Relaxed structures from a DFT study of interstitial Cu at the intrinsic stacking fault on (111) in AlP (F-43m)

They can include metastable forms, forms that only their symmetry keeps from distorting, and reference structures, such as a clean host or a free molecule. Many lattices were held, and may come from another functional. Learned potentials proposed many of the starting structures, and made any amorphous part.

A periodic cell with the fault and a point defect at one site (96 Al, 1 Cu and 96 P atoms, charge +1), relaxed in r2SCAN:
193
Lattice="11.6084 -6.7021 0 0 13.4042 0 0 0 25.2968" pbc="T T T"
P 9.672 -3.351 2.357
P 3.869 -0.005 2.361
P 7.74 -0.001 2.357
P 11.607 0.001 2.357
P 1.93 3.354 2.361
P 5.809 3.354 2.361
P 9.674 3.351 2.357
P 3.869 6.704 2.357
P 7.739 6.703 2.357
P 11.606 6.701 2.357
P 1.934 10.052 2.357
P 5.804 10.052 2.357
Al 7.738 -4.468 3.141
Al 11.602 -4.471 3.137
Al 5.809 -1.12 3.137
Al 9.675 -1.118 3.141
Al 3.87 2.235 3.097
Al 7.744 2.231 3.138
Al 1.934 5.591 3.137
Al 5.804 5.591 3.138
Al 9.672 5.584 3.141
Al -0.001 8.936 3.141
Al 3.869 8.938 3.141
Al 1.929 12.284 3.137
P 7.739 -4.467 5.517
P 11.597 -4.461 5.513
P 5.804 -1.131 5.514
P 9.673 -1.115 5.516
P 3.871 2.236 5.509
P 7.751 2.242 5.515
P 1.923 5.593 5.514
P 5.817 5.593 5.515
P 9.675 5.587 5.516
P 0 8.937 5.517
P 3.87 8.935 5.516
P 1.935 12.274 5.513
Al 7.745 -2.237 6.306
Al 11.603 -2.23 6.306
Al 1.894 1.094 6.276
Al 5.848 1.092 6.278
Al 9.681 1.115 6.306
Al 3.87 4.519 6.279
Al 7.745 4.472 6.306
Al 11.603 4.465 6.305
Al 1.934 7.827 6.306
Al 5.805 7.827 6.306
Al 9.668 7.817 6.305
Al 3.869 11.164 6.306
Cu 3.885 2.245 7.897
P 9.675 -5.579 8.677
P 7.736 -2.237 8.678
P 11.596 -2.226 8.676
P 1.926 1.112 8.686
P 5.821 1.109 8.691
P 9.677 1.124 8.678
P 3.87 4.488 8.691
P 7.753 4.477 8.676
P 1.931 7.819 8.678
P 5.811 7.819 8.678
P 0.005 11.169 8.677
P 3.87 11.156 8.675
Al 5.807 -3.354 9.489
Al 9.67 -3.35 9.488
Al 3.872 -0.049 9.517
Al 7.782 -0.023 9.502
Al 11.607 0.004 9.489
Al 1.894 3.378 9.518
Al 5.849 3.377 9.52
Al 9.68 3.353 9.489
Al 7.743 6.707 9.489
Al 11.573 6.682 9.499
Al 3.871 6.752 9.503
Al 1.934 10.05 9.488
P 5.804 -3.351 11.859
P 9.674 -3.351 11.859
P 0 0 11.861
P 3.87 0 11.873
P 7.74 0 11.864
P 1.935 3.352 11.873
P 5.804 3.351 11.874
P 9.674 3.352 11.859
P 0 6.702 11.859
P 3.869 6.703 11.864
P 7.739 6.702 11.859
P 1.935 10.053 11.859
Al 9.671 -5.583 12.66
Al 7.739 -2.238 12.661
Al 11.602 -2.23 12.664
Al 1.931 1.115 12.664
Al 5.807 1.115 12.666
Al 9.677 1.12 12.661
Al 3.869 4.472 12.666
Al 7.745 4.472 12.665
Al 1.931 7.821 12.661
Al 5.808 7.821 12.661
Al 0 11.167 12.661
Al 3.869 11.163 12.664
P 9.673 -5.586 15.03
P 7.738 -2.235 15.031
P 11.607 -2.234 15.033
P 1.933 1.116 15.032
P 5.804 1.116 15.033
P 9.673 1.117 15.031
P 3.868 4.468 15.033
P 7.739 4.468 15.033
P 1.933 7.819 15.031
P 5.803 7.819 15.031
P -0.001 11.17 15.03
P 3.869 11.169 15.033
Al 9.672 -3.352 15.821
Al 3.868 -0.002 15.822
Al 7.739 -0.001 15.822
Al 11.607 0 15.822
Al 1.933 3.351 15.822
Al 5.804 3.351 15.822
Al 9.673 3.35 15.822
Al 3.868 6.703 15.822
Al 7.738 6.702 15.822
Al 11.606 6.701 15.822
Al 1.933 10.052 15.822
Al 5.804 10.052 15.822
P 9.672 -3.352 18.186
P 3.868 -0.001 18.186
P 7.738 -0.001 18.187
P 11.607 -0.001 18.186
P 5.802 3.35 18.186
P 9.672 3.35 18.186
P 1.933 3.35 18.186
P 3.868 6.702 18.187
P 7.737 6.701 18.186
P 11.606 6.701 18.186
P 1.933 10.052 18.186
P 5.803 10.052 18.187
Al 11.607 -4.469 18.973
Al 5.803 -1.118 18.973
Al 9.672 -1.118 18.974
Al 3.868 2.233 18.973
Al 7.737 2.233 18.973
Al 11.607 2.233 18.974
Al 1.933 5.584 18.973
Al 5.802 5.584 18.973
Al 9.672 5.584 18.974
Al 3.868 8.936 18.974
Al 7.737 8.935 18.974
Al 1.933 12.286 18.973
P 11.607 -4.469 21.342
P 5.803 -1.118 21.342
P 9.673 -1.118 21.342
P 3.868 2.233 21.342
P 7.737 2.233 21.342
P 11.606 2.233 21.342
P 1.933 5.584 21.342
P 5.802 5.584 21.342
P 9.671 5.584 21.342
P 3.868 8.936 21.342
P 7.737 8.935 21.342
P 1.933 12.286 21.342
Al 7.738 -2.235 22.126
Al 11.607 -2.236 22.126
Al 1.933 1.116 22.126
Al 5.802 1.116 22.126
Al 9.672 1.116 22.126
Al 3.868 4.467 22.126
Al 7.737 4.467 22.126
Al 11.606 4.467 22.126
Al 1.933 7.818 22.126
Al 5.802 7.818 22.126
Al 9.672 7.818 22.126
Al 3.868 11.17 22.126
P 7.738 -2.235 24.497
P 11.607 -2.235 24.498
P 1.933 1.116 24.498
P 5.803 1.116 24.498
P 9.672 1.116 24.497
P 3.868 4.468 24.498
P 7.737 4.467 24.498
P 11.607 4.467 24.497
P 1.933 7.819 24.497
P 5.803 7.819 24.497
P 9.672 7.818 24.497
P 3.868 11.17 24.498
Al 5.803 -3.352 25.279
Al 9.672 -3.352 25.279
Al 3.868 -0.001 25.278
Al 7.739 -0.001 25.279
Al 11.607 0 25.279
Al 9.673 3.35 25.279
Al 1.933 3.35 25.278
Al 5.803 3.35 25.278
Al 3.868 6.703 25.279
Al 7.737 6.702 25.279
Al 11.606 6.701 25.279
Al 1.933 10.052 25.279

A periodic cell with the fault and a point defect at one site (96 Al, 1 Cu and 96 P atoms, charge +1), relaxed in r2SCAN:
193
Lattice="11.6084 -6.7021 0 0 13.4042 0 0 0 25.2968" pbc="T T T"
P 9.668 -3.351 2.359
P 3.864 0 2.359
P 7.734 0 2.359
P 11.603 0.001 2.359
P 1.929 3.352 2.359
P 5.799 3.351 2.359
P 9.668 3.352 2.359
P 3.864 6.703 2.359
P 7.733 6.702 2.359
P 11.603 6.703 2.359
P 1.929 10.054 2.359
P 5.799 10.054 2.359
Al 11.603 -4.468 3.147
Al 5.799 -1.117 3.147
Al 9.668 -1.116 3.147
Al 3.864 2.235 3.147
Al 7.733 2.234 3.147
Al 11.603 2.235 3.147
Al 1.929 5.586 3.147
Al 5.798 5.586 3.147
Al 9.668 5.586 3.147
Al 3.864 8.937 3.147
Al 7.734 8.936 3.147
Al 1.929 12.288 3.147
P 11.604 -4.468 5.517
P 5.8 -1.117 5.516
P 9.669 -1.117 5.516
P 3.865 2.234 5.517
P 7.734 2.234 5.516
P 11.604 2.235 5.516
P 1.93 5.586 5.516
P 5.799 5.585 5.516
P 9.669 5.585 5.516
P 3.865 8.937 5.516
P 7.735 8.936 5.516
P 1.93 12.288 5.517
Al 7.734 -2.234 6.3
Al 11.604 -2.234 6.301
Al 1.93 1.117 6.302
Al 5.8 1.117 6.301
Al 9.669 1.117 6.3
Al 3.864 4.469 6.301
Al 7.734 4.468 6.3
Al 11.603 4.469 6.301
Al 1.93 7.82 6.3
Al 5.8 7.819 6.3
Al 9.669 7.819 6.301
Al 3.865 11.171 6.301
P 9.67 -5.584 8.674
P 3.866 -2.233 8.674
P 7.735 -2.233 8.672
P 11.605 -2.233 8.673
P 1.931 1.118 8.676
P 5.801 1.118 8.673
P 9.67 1.118 8.672
P 3.866 4.469 8.673
P 7.736 4.469 8.672
P 11.605 4.469 8.673
P 1.931 7.82 8.672
P 5.801 7.82 8.672
Al 5.801 -3.351 9.461
Al 9.669 -3.349 9.46
Al 3.867 0 9.46
Al 7.736 0.001 9.46
Al 11.605 0.002 9.461
Al 1.931 3.354 9.46
Al 5.802 3.353 9.46
Al 9.669 3.352 9.46
Al 3.866 6.704 9.46
Al 7.734 6.703 9.461
Al 11.604 6.703 9.46
Al 1.931 10.053 9.46
P 5.801 -3.349 11.841
P 9.668 -3.347 11.84
P 3.871 -0.001 11.847
P 7.736 0.002 11.841
P 11.604 0.004 11.841
P 1.931 3.36 11.847
P 5.802 3.355 11.84
P 9.669 3.353 11.841
P 3.866 6.706 11.841
P 7.734 6.704 11.841
P 11.599 6.702 11.847
P 1.931 10.053 11.84
Al 9.663 -5.578 12.625
Al 7.733 -2.23 12.629
Al 11.598 -2.228 12.626
Al 1.931 1.12 12.583
Al 5.807 1.124 12.626
Al 9.67 1.12 12.629
Al 3.872 4.474 12.625
Al 7.736 4.472 12.629
Al 11.605 4.463 12.625
Al 1.931 7.82 12.629
Al 5.8 7.822 12.629
Al 3.865 11.165 12.625
P 9.657 -5.573 15.008
P 7.732 -2.229 15.01
P 11.59 -2.224 15.008
P 1.929 1.121 15.003
P 5.811 1.129 15.008
P 9.669 1.121 15.011
P 3.877 4.479 15.008
P 7.736 4.473 15.01
P 11.605 4.457 15.008
P 1.93 7.821 15.01
P 5.799 7.824 15.011
P 3.864 11.16 15.008
Al 5.805 -3.35 15.798
Al 9.662 -3.343 15.799
Al 3.906 -0.02 15.768
Al 7.74 0.001 15.798
Al 11.603 0.011 15.798
Al 1.93 3.404 15.768
Al 5.806 3.359 15.799
Al 9.663 3.351 15.797
Al 3.865 6.713 15.798
Al 7.728 6.703 15.798
Al 11.561 6.681 15.767
Al 1.93 10.05 15.799
Cu 1.933 1.125 17.394
P 9.655 -3.339 18.168
P 3.88 -0.004 18.18
P 7.735 0.01 18.169
P 11.598 0.003 18.169
P 1.929 3.372 18.179
P 5.812 3.363 18.168
P 9.673 3.353 18.169
P 3.87 6.705 18.169
P 7.734 6.712 18.169
P 11.592 6.699 18.179
P 1.93 10.043 18.168
P 5.795 10.055 18.17
Al 7.729 -4.463 18.974
Al 11.561 -4.439 19.004
Al 5.841 -1.136 18.988
Al 9.666 -1.109 18.974
Al 7.738 2.24 18.974
Al 11.602 2.235 18.974
Al 3.907 2.263 19.004
Al 1.93 5.636 18.987
Al 5.802 5.593 18.974
Al 9.63 5.567 18.986
Al 3.866 8.937 18.974
Al 1.931 12.243 19.004
P 7.731 -4.463 21.337
P 5.796 -1.112 21.343
P 9.666 -1.112 21.337
P 7.735 2.239 21.337
P 11.603 2.236 21.337
P 1.929 5.586 21.342
P 5.8 5.59 21.337
P 9.671 5.591 21.342
P 3.864 8.938 21.337
P 11.603 -4.464 21.353
P 1.929 -1.114 21.353
P 3.864 2.238 21.353
Al 7.735 -2.231 22.135
Al 11.598 -2.225 22.138
Al 1.929 1.12 22.141
Al 5.806 1.122 22.137
Al 9.668 1.121 22.134
Al 3.869 4.477 22.138
Al 7.732 4.471 22.134
Al 11.6 4.465 22.138
Al 1.929 7.825 22.134
Al 5.798 7.823 22.134
Al 9.661 7.824 22.138
Al 3.866 11.167 22.138
P 7.732 -2.232 24.498
P 11.602 -2.231 24.5
P 1.929 1.119 24.502
P 5.799 1.119 24.499
P 9.668 1.119 24.497
P 3.864 4.471 24.5
P 7.734 4.471 24.497
P 11.602 4.469 24.5
P 1.929 7.82 24.497
P 5.798 7.821 24.497
P 9.667 7.821 24.5
P 3.864 11.171 24.5
Al 9.667 -3.349 25.29
Al 3.865 0.001 25.29
Al 7.734 0.002 25.29
Al 11.602 0.003 25.29
Al 1.929 3.354 25.29
Al 5.799 3.353 25.29
Al 9.667 3.352 25.29
Al 3.864 6.705 25.29
Al 7.732 6.704 25.29
Al 11.601 6.703 25.29
Al 1.929 10.054 25.29
Al 5.799 10.054 25.29
